Relaxed point defects in La13Cs11N2Se3S20 (Pm)

Each is one defect in a periodic cell, named by the atoms that it adds and removes. Nearby atoms may have rearranged, and its site needn't be the most stable one. Unless it was free, the lattice is the bulk crystal's, which may come from another functional.

One La vacancy (Cs22La25N4S40Se6, net moment 1 μB), relaxed in r2SCAN:
97
Lattice="15.1339 0 0.0029 20.1327 12.9904 -7.9201 10.1352 12.9904 7.926" pbc="T T T"
N 22.275 12.587 -6.151
S 26.547 10.885 -5.57
Se 30.301 12.999 -5.643
S 26.564 15.105 -5.558
S 18.88 10.836 -5.453
S 34.046 15.174 -5.458
N 23.116 12.884 -5.4
La 25.308 17.334 -4.152
La 25.31 8.642 -4.137
La 21.458 10.823 -4.134
La 17.709 8.67 -4.024
La 29.06 10.803 -4.004
La 17.701 12.996 -4.002
La 25.401 12.98 -3.983
La 29.051 15.185 -4
La 21.378 15.278 -4.039
La 32.804 17.334 -4.028
S 12.685 4.354 -2.652
S 16.501 6.392 -2.667
S 24 6.493 -2.666
S 24.004 10.809 -2.665
S 20.305 13.016 -2.682
S 23.956 15.131 -2.713
S 39.127 19.48 -2.672
S 31.629 19.604 -2.666
S 12.656 8.606 -2.639
S 20.273 8.695 -2.633
S 35.378 17.338 -2.591
S 27.773 17.382 -2.633
S 27.819 21.636 -2.643
S 27.88 12.994 -2.42
S 16.338 10.983 -2.304
S 31.48 15.036 -2.315
Cs 34.181 23.867 -0.389
Cs 3.828 1.973 -0.3
Cs 19.149 6.371 -0.309
Cs 34.271 19.618 -0.289
Cs 11.562 2.104 -0.203
Cs 15.154 4.088 -0.228
Cs 7.636 4.23 -0.225
Cs 11.387 6.411 -0.168
Cs 15.154 8.429 -0.229
Cs 22.778 8.656 -0.173
Cs 26.486 10.695 -0.219
Cs 22.727 12.979 -0.191
Cs 26.47 15.285 -0.223
Cs 22.798 17.327 -0.156
Cs 30.283 17.57 -0.218
Cs 26.53 19.582 -0.155
Cs 37.922 21.745 -0.214
Cs 30.296 21.946 -0.206
Cs 41.827 23.888 -0.19
Cs 19.058 11.039 -0.092
Cs 19.036 14.94 -0.063
La 15.312 12.995 0.196
N 16.996 12.997 1.658
S 14.05 10.981 1.908
S 29.178 15.011 1.911
Se 17.836 8.612 2.048
Se 17.742 4.269 2.143
Se 25.317 12.993 2.13
Se 32.96 17.38 2.063
Se 32.901 21.698 2.149
S 13.945 6.392 2.31
S 6.451 6.459 2.276
S 10.194 8.638 2.266
S 21.575 10.79 2.274
S 21.578 15.192 2.267
S 25.339 17.346 2.27
S 21.595 19.522 2.274
S 29.083 19.596 2.319
S 10.213 4.271 2.378
S 25.355 21.723 2.384
N 18.074 12.998 2.507
La 16.662 11.081 3.407
La 16.656 14.916 3.42
La 12.751 8.69 3.666
La 20.136 12.995 3.702
La 27.884 12.997 3.698
La 27.895 17.299 3.688
La 8.949 6.524 3.767
La 16.481 6.574 3.766
La 20.331 8.674 3.779
La 24.047 10.844 3.813
La 24.048 15.145 3.813
La 20.329 17.313 3.774
La 31.609 19.439 3.791
La 24.096 19.468 3.766
S 15.29 8.807 5.064
S 11.559 10.828 5.118
S 15.29 12.989 5.1
S 26.687 15.157 5.131
S 30.419 17.167 5.093
S 19.023 10.795 5.228
S 22.793 12.994 5.202
S 19.028 15.19 5.229
Cs 17.757 12.999 7.66
